Relaxed structures from a DFT study of interstitial O near the interface of amorphous HfO2 on amorphous In3GaZn2O8

They can include metastable forms and reference structures, such as a clean host or a free molecule. Learned potentials proposed many of the starting structures, and made any amorphous part.

A periodic cell (Ga10Hf40In30O161Zn20, charge +2, net moment 2 μB), relaxed in r2SCAN:
261
Lattice="11 0 0 0 11 0 0 0 26.6804" pbc="T T T"
O 4.36 5.726 0.315
In 1.728 9.235 0.267
O 5.075 10.987 0.504
Ga 0.842 4.062 0.739
O 3.483 8.249 0.717
In 9.63 1.813 0.938
O 10.511 5.371 0.898
Zn 5.056 1.854 1.069
O 0.414 7.759 1.119
O 7.004 5.286 1.415
Zn 6.908 7.377 1.421
O 7.424 9.633 1.475
O 8.859 7.322 1.582
In 9.626 9.369 1.785
O 0.593 2.591 1.913
O 0.712 10.182 1.916
In 1.883 0.927 1.992
O 1.946 5.035 1.974
In 4.853 9.495 1.956
In 3.658 6.492 2.091
Zn 7.219 0.397 2.252
In 8.886 5.238 2.317
O 3.573 2.134 2.423
Zn 5.915 4.1 2.43
Ga 0.738 6.436 2.407
O 9.245 0.385 2.463
O 6.428 2.255 2.47
O 9.15 3.176 2.741
O 5.384 7.597 2.758
O 3.128 10.389 2.962
Zn 3.019 3.784 3.273
O 2.123 7.311 3.306
O 4.593 5.005 3.455
O 5.775 10.696 3.534
O 10.512 5.881 3.659
In 1.55 9.218 3.735
Zn 4.238 0.85 3.844
Zn 7.749 2.409 3.91
O 10.274 9.06 3.896
In 10.991 3.364 3.965
O 7.896 5.601 4.22
O 0.703 1.248 4.269
In 9.957 0.103 4.496
In 5.752 6.553 4.639
In 9.231 7.348 4.642
O 1.853 3.901 4.784
O 8.004 0.65 4.885
O 7.27 8.053 4.914
In 6.616 9.91 5.291
O 3.523 1.322 5.523
O 7.014 3.062 5.614
O 9.764 3.596 5.624
O 3.839 6.887 5.737
Ga 8.067 4.609 5.818
O 1.848 9.256 5.816
In 1.54 1.137 6.231
In 2.599 5.227 6.195
O 6.296 5.445 6.313
O 4.758 9.681 6.407
O 10.636 0.035 6.533
O 9.898 7.88 6.541
Ga 3.36 8.443 6.586
In 7.641 1.416 6.844
Zn 5.465 3.542 6.833
Ga 4.285 0.406 6.946
Zn 0.259 9.174 6.965
O 7.462 10.353 7.173
O 0.985 5.475 7.449
O 5.613 1.55 7.469
O 3.79 4.17 7.485
O 8.79 5.237 7.454
In 10.549 3.922 7.632
O 2.726 0.312 7.903
O 0.801 2.214 7.944
Ga 9.138 6.985 7.906
O 9.019 2.277 8.068
Zn 6.329 6.026 8.092
O 2.89 8.069 8.376
In 10.269 0.58 8.6
O 7.523 7.489 8.704
O 6.302 4.075 8.773
Zn 1.416 6.662 8.933
O 0.459 9.742 8.883
In 6.948 9.55 8.974
Zn 2.121 1.976 9.343
O 10.398 6.962 9.267
Zn 5.5 1.319 9.478
In 4.301 4.408 9.533
In 2.587 9.866 9.495
O 8.986 9.971 9.646
O 5.008 10.396 9.569
In 8 3.381 9.689
O 5.262 6.413 9.716
O 9.981 4.16 9.848
O 3.981 2.394 9.886
O 7.299 1.446 10.075
O 2.635 5.602 10.184
Ga 10.491 8.737 10.246
O 10.205 1.233 10.601
O 2.202 0.474 10.73
O 1.314 7.922 10.735
Ga 9.787 5.87 10.77
In 3.694 7.296 10.759
In 6.937 7.032 10.947
O 6.648 9.079 11.099
O 1.619 2.972 11.154
O 7.97 5.24 11.177
In 8.465 0.223 11.292
O 9.13 7.611 11.292
O 3.511 9.167 11.531
Ga 5.144 10.094 11.571
In 10.606 3.03 11.677
Zn 0.658 0.347 11.819
In 3.519 1.901 11.921
O 10.735 9.636 12.024
O 4.027 4.049 12.088
In 2.025 4.799 12.076
O 5.378 0.854 12.228
O 10.841 5.218 12.18
O 8.385 3.028 12.347
O 5.199 6.794 12.433
O 7.969 1.875 12.819
In 1.329 8.339 12.794
In 9.091 8.586 13.142
O 8.05 10.386 13.149
O 10.806 1.483 13.16
Zn 7.996 5.007 13.166
Ga 4.906 5.137 13.24
O 2.222 6.459 13.417
O 2.641 0.952 13.57
O 5.271 9.811 13.633
O 6.391 4.287 13.841
O 1.223 3.857 13.938
O 7.673 7.203 13.884
Zn 5.872 7.967 13.941
O 10.687 7.523 13.957
Hf 6.383 0.472 14.179
Zn 3.454 10.326 14.32
Hf 0.138 5.613 14.417
O 9.355 4.595 14.456
O 2.272 8.771 14.647
Zn 9.793 0.66 14.696
Hf 1.227 1.971 14.682
O 4.264 5.324 14.992
O 5.254 2.007 15.094
O 0.492 10.9 15.339
O 8.066 0.573 15.392
Hf 3.119 6.993 15.382
O 4.905 7.989 15.646
O 10.485 2.348 15.697
Zn 8.303 6.716 15.658
Hf 5.81 3.974 15.792
O 1.525 5.859 15.963
O 5.837 10.797 16.11
O 2.485 2.387 16.209
O 10.015 5.968 16.349
O 3.134 10.738 16.259
O 7.519 2.943 16.441
Hf 9.38 3.816 16.393
O 6.856 5.568 16.45
Hf 1.39 9.752 16.666
Hf 4.33 1.255 16.807
O 7.641 8.08 16.947
Hf 5.778 9.03 17.15
Hf 7.794 1.002 17.325
O 2.516 7.873 17.293
O 4.599 3.491 17.353
O 10.811 8.34 17.37
O 0.168 4.106 17.609
Hf 0.668 6.476 17.729
O 9.478 10.763 17.651
Hf 2.08 3.359 17.896
O 8.682 4.739 18.189
O 5.935 1.322 18.259
O 9.242 2.167 18.261
Hf 9.042 8.873 18.301
Hf 6.938 6.18 18.367
O 5.311 7.444 18.424
O 4.485 9.938 18.512
O 7.216 10.083 18.496
O 1.302 10.704 18.452
O 3.376 1.891 18.655
O 2.201 5.205 18.754
O 0.928 2.168 19.123
Hf 10.51 0.588 19.23
O 6.088 4.785 19.328
Hf 5.238 2.993 19.439
O 8.362 7.218 19.428
Hf 3.582 8.193 19.384
Hf 10.164 3.675 19.478
O 10.674 5.856 19.504
O 1.469 7.717 19.713
O 10.018 9.524 19.966
Hf 5.918 10.721 20.039
Hf 2.517 0.687 20.078
O 6.832 2.401 20.481
O 4.526 1.059 20.707
O 9.863 1.948 20.712
O 8.726 4.479 20.681
Hf 1.548 5.791 20.671
O 3.637 6.616 20.663
O 2.715 9.706 20.712
O 5.09 9.062 20.894
O 0.655 0.184 20.997
O 4.298 3.711 21.115
O 0.522 3.997 21.064
Hf 9.288 6.336 21.129
Hf 0.694 9.083 21.193
O 7.345 10.659 21.385
O 2.313 1.926 21.711
O 0.097 6.974 21.863
Hf 7.51 3.459 21.969
Hf 0.339 2.12 22.115
O 8.027 7.606 22.06
Hf 4.416 5.499 22.225
O 6.431 5.187 22.358
O 2.28 5.645 22.546
Hf 4.163 2.15 22.649
Hf 3.915 9.128 22.59
Hf 8.214 9.518 22.661
O 1.968 8.557 22.801
O 10.232 9.393 22.781
O 8.878 5.352 23.047
O 4.198 0.03 23.097
O 6.204 2.349 23.23
O 8.914 2.601 23.262
O 4.827 7.365 23.262
O 4.049 4.048 23.613
O 0.62 0.657 23.725
O 0.456 3.238 23.824
Hf 7.274 6.57 23.79
Hf 1.362 6.87 23.842
O 8.629 10.907 24.244
O 7.295 8.626 24.258
Hf 9.733 4.195 24.538
O 3.229 1.83 24.553
Hf 7.534 1.688 24.667
Hf 10.516 10.233 24.693
O 3.759 9.185 24.84
O 6.142 0.17 24.907
O 10.944 5.894 24.897
O 5.771 5.777 24.979
O 2.814 6.298 25.052
O 0.597 8.489 25.234
Hf 4.137 0.106 25.252
Hf 1.191 1.876 25.28
O 8.056 3.489 25.481
O 8.424 6.228 25.471
Hf 3.87 4.296 25.591
Hf 4.506 7.368 25.583
Hf 7.29 9.876 26.074
O 10.857 0.541 26.202
O 10.61 3.102 26.193
O 9.298 9.129 26.212
O 5.302 3.128 26.341
O 2.183 3.49 26.286
Zn 6.77 4.667 26.292
Hf 10.038 7.091 26.35
O 2.397 0.294 26.508
O 7.938 0.939 26.628
O 6.056 8.271 26.551

A periodic cell (Ga10Hf40In30O161Zn20, charge +2, net moment 2 μB), relaxed in r2SCAN:
261
Lattice="11 0 0 0 11 0 0 0 26.6804" pbc="T T T"
In 1.724 9.245 0.248
O 4.362 5.746 0.327
O 5.069 0.012 0.506
Ga 0.846 4.075 0.735
O 3.475 8.266 0.724
In 9.639 1.825 0.927
O 10.516 5.387 0.904
Zn 5.05 1.873 1.073
O 0.412 7.778 1.128
O 7.01 5.307 1.419
Zn 6.911 7.393 1.417
O 7.417 9.649 1.476
O 8.86 7.338 1.607
In 9.62 9.384 1.773
O 0.605 2.603 1.916
In 4.856 9.514 1.946
O 0.706 10.207 1.897
In 1.9 0.942 1.958
O 1.952 5.057 1.961
In 3.651 6.52 2.095
Zn 7.216 0.427 2.222
In 8.889 5.242 2.318
O 9.246 0.4 2.447
O 3.58 2.144 2.442
Zn 5.898 4.123 2.406
Ga 0.732 6.443 2.404
O 6.435 2.285 2.455
O 9.164 3.185 2.746
O 5.382 7.619 2.757
O 3.127 10.408 2.955
Zn 3.018 3.806 3.25
O 2.109 7.322 3.322
O 4.594 5.026 3.455
O 5.766 10.726 3.521
O 10.511 5.888 3.66
In 1.532 9.239 3.688
Zn 4.215 0.856 3.874
Zn 7.739 2.445 3.897
O 10.268 9.077 3.891
In 0.006 3.355 3.968
O 7.9 5.598 4.234
O 0.715 1.248 4.284
In 9.953 0.123 4.468
In 5.758 6.566 4.624
In 9.224 7.359 4.608
O 7.998 0.676 4.848
O 1.855 3.948 4.755
O 7.273 8.069 4.891
In 6.606 9.922 5.256
O 3.554 1.291 5.588
O 7.003 3.086 5.62
O 9.763 3.597 5.624
O 3.831 6.93 5.702
Ga 8.068 4.62 5.838
O 1.829 9.383 5.776
In 1.569 0.963 6.226
In 2.599 5.265 6.162
O 6.312 5.495 6.322
O 4.777 9.682 6.429
O 10.594 0 6.514
O 9.899 7.799 6.535
Ga 3.329 8.493 6.53
In 7.656 1.415 6.796
Zn 5.462 3.562 6.841
Zn 0.225 9.136 6.934
Ga 4.332 0.398 7.03
O 7.473 10.354 7.131
O 0.992 5.446 7.444
O 5.654 1.58 7.508
O 3.797 4.234 7.473
O 8.787 5.141 7.533
In 10.607 3.871 7.593
O 0.819 2.141 7.922
Ga 9.144 6.911 7.908
O 2.758 0.243 7.962
O 9.005 2.257 8.071
Zn 6.163 6.101 8.08
O 2.769 8.076 8.253
In 10.288 0.583 8.573
O 7.52 7.451 8.688
O 6.241 4.139 8.77
O 0.408 9.733 8.85
Zn 1.455 6.661 8.908
In 6.961 9.514 8.924
Zn 2.162 1.875 9.311
O 10.413 6.947 9.267
Zn 5.587 1.413 9.518
In 8.018 3.544 9.549
In 4.237 4.426 9.539
In 2.516 9.748 9.539
O 8.956 10.01 9.609
O 5.172 10.488 9.558
O 5.19 6.464 9.755
O 3.986 2.391 9.876
O 10.018 4.155 9.866
O 2.593 5.621 10.218
Ga 10.474 8.745 10.227
O 7.315 1.707 10.277
O 10.222 1.244 10.588
O 2.191 0.425 10.73
O 1.306 8.024 10.723
Ga 9.819 5.881 10.782
In 6.943 7.014 10.888
In 3.683 7.181 11.089
O 6.706 9.061 11.111
In 8.469 0.268 11.216
O 1.649 2.944 11.153
O 8.01 5.221 11.214
O 9.137 7.623 11.276
O 3.59 9.175 11.437
Ga 5.204 10.101 11.523
In 10.646 3.033 11.643
Zn 0.673 0.375 11.874
In 3.523 1.865 11.911
O 10.696 9.677 12.022
O 4.043 4.035 12.073
In 2.033 4.758 12.114
O 10.859 5.21 12.18
O 5.386 0.841 12.251
O 8.167 2.607 12.48
O 5.343 6.743 12.469
In 1.288 8.351 12.795
In 9.075 8.669 13.099
O 8.049 10.54 13.076
O 10.733 1.53 13.162
Zn 7.947 5.242 13.213
O 2.549 6.581 13.157
Ga 4.896 5.105 13.26
O 2.562 0.943 13.541
O 7.789 2.23 13.582
O 5.24 9.774 13.627
O 6.42 4.299 13.814
O 1.217 3.884 13.942
O 7.72 7.27 13.902
O 10.674 7.483 13.866
Zn 5.883 7.96 13.957
Hf 6.337 0.392 14.242
Zn 3.41 10.341 14.319
O 9.272 4.552 14.409
Hf 0.023 5.568 14.415
O 2.247 8.763 14.624
Hf 1.183 1.983 14.718
Zn 9.766 0.682 14.782
O 4.258 5.292 14.999
O 5.207 1.96 15.069
O 0.483 10.921 15.345
O 8.051 0.347 15.443
Hf 3.139 7.011 15.362
O 4.929 7.957 15.649
O 10.439 2.39 15.694
Zn 8.317 6.746 15.684
Hf 5.815 3.92 15.774
O 1.503 5.908 15.848
O 5.771 10.755 16.139
O 2.463 2.401 16.213
O 10.021 5.961 16.262
O 3.091 10.742 16.253
O 7.487 2.809 16.358
O 6.928 5.479 16.407
Hf 9.269 3.855 16.451
Hf 1.367 9.743 16.694
Hf 4.324 1.228 16.832
O 7.664 8.034 16.975
O 2.505 7.866 17.248
Hf 5.804 8.955 17.198
Hf 7.795 0.947 17.349
O 4.654 3.439 17.344
O 10.802 8.307 17.371
O 0.148 4.124 17.587
Hf 0.661 6.441 17.686
O 9.495 10.718 17.671
Hf 2.031 3.341 17.914
O 9.245 2.115 18.241
O 8.628 4.666 18.206
O 5.936 1.286 18.287
Hf 9.049 8.84 18.339
Hf 7.057 6.021 18.383
O 5.325 7.4 18.42
O 4.489 9.915 18.514
O 7.22 10.051 18.503
O 1.296 10.69 18.464
O 3.363 1.886 18.658
O 2.198 5.204 18.715
O 0.903 2.156 19.121
Hf 10.494 0.591 19.241
Hf 5.235 2.995 19.448
Hf 10.061 3.704 19.442
O 5.985 4.816 19.383
Hf 3.623 8.166 19.399
O 10.685 5.89 19.497
O 8.344 7.213 19.467
O 1.505 7.729 19.717
O 10.023 9.501 19.993
Hf 5.904 10.712 20.038
Hf 2.508 0.687 20.092
O 6.837 2.421 20.481
O 4.522 1.053 20.714
O 9.828 1.966 20.704
O 8.711 4.526 20.722
Hf 1.54 5.792 20.652
O 3.637 6.586 20.662
O 2.722 9.719 20.732
O 5.083 9.043 20.897
O 0.641 0.196 21.002
O 0.495 4.011 21.034
O 4.289 3.692 21.138
Hf 9.301 6.367 21.143
Hf 0.711 9.084 21.194
O 7.339 10.659 21.376
O 2.304 1.935 21.713
O 0.117 6.992 21.869
Hf 7.498 3.471 21.976
Hf 0.322 2.154 22.088
O 8.026 7.622 22.078
Hf 4.415 5.492 22.221
O 6.428 5.193 22.385
O 2.272 5.64 22.54
Hf 3.912 9.134 22.598
Hf 4.156 2.154 22.654
Hf 8.213 9.532 22.663
O 1.971 8.567 22.819
O 10.229 9.401 22.787
O 4.206 0.034 23.104
O 8.886 5.388 23.077
O 6.2 2.355 23.239
O 8.908 2.62 23.265
O 4.815 7.369 23.271
O 4.047 4.053 23.625
O 0.609 0.675 23.716
O 0.45 3.257 23.813
Hf 7.275 6.585 23.799
Hf 1.364 6.868 23.832
O 8.627 10.923 24.247
O 7.288 8.645 24.265
Hf 9.733 4.209 24.537
O 3.221 1.832 24.552
Hf 7.532 1.703 24.671
Hf 10.517 10.248 24.683
O 6.143 0.185 24.914
O 10.946 5.906 24.907
O 3.751 9.197 24.851
O 5.77 5.793 24.992
O 2.814 6.304 25.057
O 0.59 8.499 25.235
Hf 4.137 0.118 25.253
Hf 1.188 1.893 25.261
O 8.062 3.501 25.491
O 8.415 6.255 25.496
Hf 3.871 4.317 25.598
Hf 4.502 7.38 25.584
Hf 7.29 9.887 26.071
O 10.858 0.561 26.195
O 10.617 3.121 26.194
O 9.297 9.143 26.216
O 2.188 3.496 26.287
Zn 6.778 4.687 26.294
O 5.303 3.15 26.353
Hf 10.042 7.105 26.351
O 2.396 0.306 26.507
O 7.935 0.952 26.636
O 6.046 8.293 26.558

A periodic cell (Ga10Hf40In30O161Zn20, charge +1, net moment 1 μB), relaxed in r2SCAN:
261
Lattice="11 0 0 0 11 0 0 0 26.6804" pbc="T T T"
O 4.344 5.717 0.333
In 1.723 9.239 0.279
O 5.072 10.984 0.518
Ga 0.836 4.069 0.741
O 3.471 8.24 0.731
O 10.504 5.377 0.909
In 9.624 1.818 0.952
Zn 5.055 1.858 1.064
O 0.403 7.766 1.134
O 6.984 5.284 1.426
Zn 6.904 7.378 1.427
O 7.422 9.629 1.48
O 8.853 7.324 1.6
In 9.618 9.373 1.801
O 0.567 2.604 1.911
O 0.702 10.186 1.922
In 1.855 0.935 2.016
O 1.93 5.026 1.998
In 4.851 9.484 1.964
In 3.648 6.48 2.11
Zn 7.215 0.399 2.254
In 8.868 5.242 2.319
O 3.55 2.147 2.386
Ga 0.724 6.436 2.411
O 9.229 0.388 2.481
O 6.385 2.244 2.519
Zn 5.91 4.098 2.456
O 9.112 3.177 2.741
O 5.376 7.585 2.762
O 3.125 10.391 2.952
Zn 3.005 3.767 3.297
O 2.111 7.306 3.31
O 4.575 4.992 3.473
O 5.792 10.682 3.532
O 10.504 5.868 3.667
In 1.551 9.219 3.738
Zn 4.279 0.869 3.777
O 10.273 9.062 3.899
Zn 7.737 2.392 3.951
In 10.954 3.395 3.954
O 0.67 1.266 4.223
O 7.873 5.603 4.212
In 9.941 0.102 4.519
In 5.758 6.555 4.648
In 9.231 7.346 4.657
O 1.833 3.846 4.816
O 8.004 0.666 4.944
O 7.273 8.061 4.891
In 6.642 9.919 5.311
O 3.499 1.377 5.414
O 9.748 3.625 5.62
O 7.018 3.057 5.652
O 3.846 6.871 5.714
Ga 8.047 4.621 5.818
O 1.859 9.182 5.805
In 1.525 1.319 6.165
In 2.594 5.229 6.187
O 6.283 5.455 6.33
O 4.729 9.701 6.313
O 10.692 0.066 6.517
O 9.87 7.961 6.533
Ga 3.387 8.424 6.561
Ga 4.233 0.421 6.808
Zn 5.458 3.547 6.814
Zn 0.292 9.189 6.948
In 7.599 1.414 6.955
O 7.475 10.334 7.189
O 5.539 1.535 7.409
O 8.771 5.34 7.398
O 0.954 5.542 7.377
O 3.789 4.173 7.462
In 10.505 3.993 7.638
O 2.696 0.384 7.8
O 0.806 2.313 7.883
Ga 9.095 7.082 7.903
O 9.044 2.314 8.082
Zn 6.437 6.011 8.128
O 2.942 8.081 8.372
In 10.274 0.559 8.559
O 7.508 7.566 8.739
O 6.351 4.032 8.766
Zn 1.316 6.617 8.934
O 0.512 9.729 8.858
In 7.043 9.685 9.081
Zn 2.093 2.055 9.277
O 10.345 7.009 9.255
Zn 5.355 1.225 9.419
In 2.612 9.965 9.379
In 4.353 4.42 9.504
O 4.878 10.241 9.541
O 7.253 1.098 9.665
O 5.313 6.387 9.736
O 9.072 10.003 9.743
O 3.942 2.434 9.822
In 8.006 3.315 9.761
O 10.016 4.249 9.772
O 2.65 5.572 10.086
Ga 10.51 8.748 10.243
In 3.643 7.369 10.441
O 10.366 1.203 10.51
O 2.253 0.513 10.694
O 1.308 7.794 10.682
Ga 9.757 5.886 10.779
In 6.963 7.061 11.03
O 1.62 3.054 11.098
O 7.964 5.246 11.177
O 6.672 9.136 11.17
In 8.435 0.543 11.3
O 9.14 7.632 11.324
Ga 5.063 9.965 11.53
In 10.608 3.04 11.593
O 3.441 9.061 11.593
Zn 0.676 0.332 11.746
O 5.189 0.879 11.705
O 8.531 2.698 11.761
In 3.38 2.04 11.868
In 2.029 4.896 12.018
O 10.903 9.594 12.021
O 4.034 4.115 12.076
O 10.86 5.226 12.167
O 6.381 1.224 12.444
O 5.302 6.846 12.472
In 1.446 8.294 12.74
Zn 8.07 4.192 12.92
O 10.896 1.491 13.128
In 9.214 8.701 13.111
Ga 4.979 5.189 13.214
O 8.406 10.666 13.191
O 2.296 6.454 13.434
O 2.725 1.024 13.574
O 5.275 9.989 13.561
O 6.407 4.203 13.787
O 1.266 3.853 13.913
O 10.75 7.488 13.907
Zn 5.833 8.086 13.923
O 7.693 7.699 14.048
Hf 6.506 0.439 14.37
O 9.334 4.441 14.407
Hf 0.104 5.572 14.389
Zn 3.462 10.357 14.359
Zn 9.787 0.559 14.518
Hf 1.279 1.97 14.636
O 2.27 8.804 14.661
O 4.359 5.355 14.996
O 5.257 1.943 15.114
O 0.484 0.035 15.424
Hf 3.117 6.986 15.369
O 8.161 0.421 15.522
O 10.346 2.467 15.551
Zn 8.322 6.797 15.565
O 4.882 8.049 15.625
Hf 5.825 3.923 15.743
O 1.53 5.836 15.942
O 2.45 2.393 16.231
O 10.006 5.979 16.228
O 5.827 10.759 16.211
O 3.115 10.759 16.286
O 7.473 2.803 16.398
O 7.091 5.4 16.37
Hf 9.185 3.956 16.495
Hf 1.387 9.755 16.688
Hf 4.351 1.242 16.861
O 7.635 7.951 17.061
Hf 5.799 8.938 17.202
O 4.657 3.44 17.329
O 2.478 7.87 17.278
Hf 7.819 0.959 17.403
O 10.792 8.321 17.382
O 0.12 4.098 17.575
Hf 0.649 6.457 17.692
O 9.493 10.71 17.733
Hf 2.028 3.351 17.909
O 9.307 2.133 18.2
O 5.941 1.291 18.33
O 8.634 4.691 18.281
Hf 7.077 6.054 18.348
O 5.285 7.378 18.402
Hf 9.039 8.83 18.368
O 4.489 9.902 18.536
O 7.223 10.037 18.531
O 1.32 10.679 18.481
O 3.375 1.912 18.682
O 2.183 5.202 18.737
O 0.919 2.153 19.127
Hf 10.526 0.577 19.255
O 5.984 4.841 19.336
Hf 5.247 3.024 19.447
Hf 3.606 8.158 19.394
Hf 10.089 3.696 19.46
O 10.69 5.876 19.515
O 8.339 7.2 19.506
O 1.494 7.726 19.742
O 10.029 9.478 20.022
Hf 2.527 0.687 20.102
Hf 5.901 10.694 20.051
O 6.85 2.462 20.488
O 4.53 1.043 20.736
O 9.84 1.947 20.699
Hf 1.538 5.786 20.664
O 3.63 6.585 20.673
O 2.728 9.713 20.748
O 8.753 4.498 20.768
O 5.091 9.027 20.915
O 0.656 0.188 21.018
O 4.299 3.693 21.143
O 0.512 3.992 21.051
Hf 9.297 6.356 21.164
Hf 0.715 9.077 21.214
O 7.338 10.664 21.393
O 2.308 1.928 21.728
O 0.11 6.981 21.891
Hf 7.498 3.484 22.003
Hf 0.326 2.14 22.103
O 8.032 7.62 22.104
Hf 4.408 5.493 22.23
O 6.422 5.203 22.385
O 2.269 5.636 22.553
Hf 3.915 9.126 22.608
Hf 4.161 2.147 22.663
Hf 8.215 9.533 22.677
O 1.974 8.556 22.835
O 10.231 9.399 22.808
O 4.199 0.026 23.12
O 8.864 5.379 23.104
O 6.201 2.351 23.25
O 8.915 2.607 23.276
O 4.818 7.361 23.285
O 4.043 4.045 23.626
O 0.608 0.667 23.736
O 0.456 3.246 23.822
Hf 7.26 6.59 23.817
Hf 1.356 6.861 23.846
O 7.277 8.652 24.273
O 8.624 10.921 24.264
Hf 9.739 4.191 24.544
O 3.224 1.831 24.568
Hf 7.528 1.697 24.687
Hf 10.513 10.239 24.708
O 6.136 0.184 24.928
O 10.931 5.9 24.913
O 3.753 9.185 24.862
O 5.756 5.776 25.001
O 2.805 6.29 25.063
Hf 4.129 0.107 25.268
Hf 1.186 1.878 25.286
O 0.59 8.493 25.251
O 8.058 3.5 25.495
O 8.393 6.272 25.514
Hf 3.87 4.293 25.6
Hf 4.488 7.364 25.601
Hf 7.28 9.88 26.086
O 10.85 0.552 26.218
O 10.606 3.107 26.196
O 9.291 9.14 26.225
O 5.311 3.122 26.336
O 2.177 3.498 26.291
Zn 6.768 4.675 26.301
Hf 10.029 7.102 26.36
O 2.388 0.295 26.514
O 6.043 8.273 26.562
O 7.923 0.952 26.654
